Relaxed crystal structures

TiCuGe (Pnma), relaxed in r2SCAN:
{"group": "Pnma", "cell": {"a": 6.263, "b": 3.799, "c": 7.246}, "sites": [["Ti", "4c", 0.0212, 0.25, 0.6847], ["Cu", "4c", 0.1526, 0.25, 0.0672], ["Ge", "4c", 0.7632, 0.25, 0.1168]]}

TiCoGe (Pnma), relaxed in r2SCAN:
{"group": "Pnma", "cell": {"a": 6.169, "b": 3.842, "c": 6.938}, "sites": [["Ti", "4c", 0.0108, 0.25, 0.7048], ["Co", "4c", 0.1453, 0.25, 0.0637], ["Ge", "4c", 0.7632, 0.25, 0.1098]]}

TiCuGe (I4/mmm), relaxed in r2SCAN:
{"group": "I4/mmm", "cell": {"a": 3.634, "c": 13.132}, "sites": [["Ti", "4e", 0, 0, 0.1693], ["Cu", "4c", 0, 0.5, 0], ["Ge", "4e", 0, 0, 0.3669]]}

TiZnGe (I4/mmm), relaxed in r2SCAN:
{"group": "I4/mmm", "cell": {"a": 3.734, "c": 13.274}, "sites": [["Ti", "4e", 0, 0, 0.162], ["Zn", "4c", 0, 0.5, 0], ["Ge", "4e", 0, 0, 0.3536]]}

TiCuGe (P4/nmm), relaxed in r2SCAN:
{"group": "P4/nmm", "origin": 1, "cell": {"a": 3.631, "c": 6.576}, "sites": [["Ti", "2c", 0, 0.5, 0.648], ["Cu", "2a", 0, 0, 0], ["Ge", "2c", 0, 0.5, 0.2545]]}

TiCoGe (P4/nmm), relaxed in r2SCAN:
{"group": "P4/nmm", "origin": 1, "cell": {"a": 3.731, "c": 6.052}, "sites": [["Ti", "2c", 0, 0.5, 0.6957], ["Co", "2a", 0, 0, 0], ["Ge", "2c", 0, 0.5, 0.2508]]}

TiCuGe (P-62m), relaxed in r2SCAN:
{"group": "P-62m", "cell": {"a": 6.245, "c": 3.862}, "sites": [["Ti", "3g", 0.5738, 0, 0.5], ["Cu", "3f", 0.2421, 0, 0], ["Ge", "2c", "1/3", "2/3", 0], ["Ge", "1b", 0, 0, 0.5]]}

TiCuGe (I4/mmm), relaxed in r2SCAN:
{"group": "I4/mmm", "cell": {"a": 3.641, "c": 26.167}, "sites": [["Ti", "4e", 0, 0, 0.086], ["Ti", "4e", 0, 0, 0.3361], ["Cu", "4c", 0, 0.5, 0], ["Cu", "4d", 0, 0.5, 0.25], ["Ge", "4e", 0, 0, 0.1858], ["Ge", "4e", 0, 0, 0.4343]]}
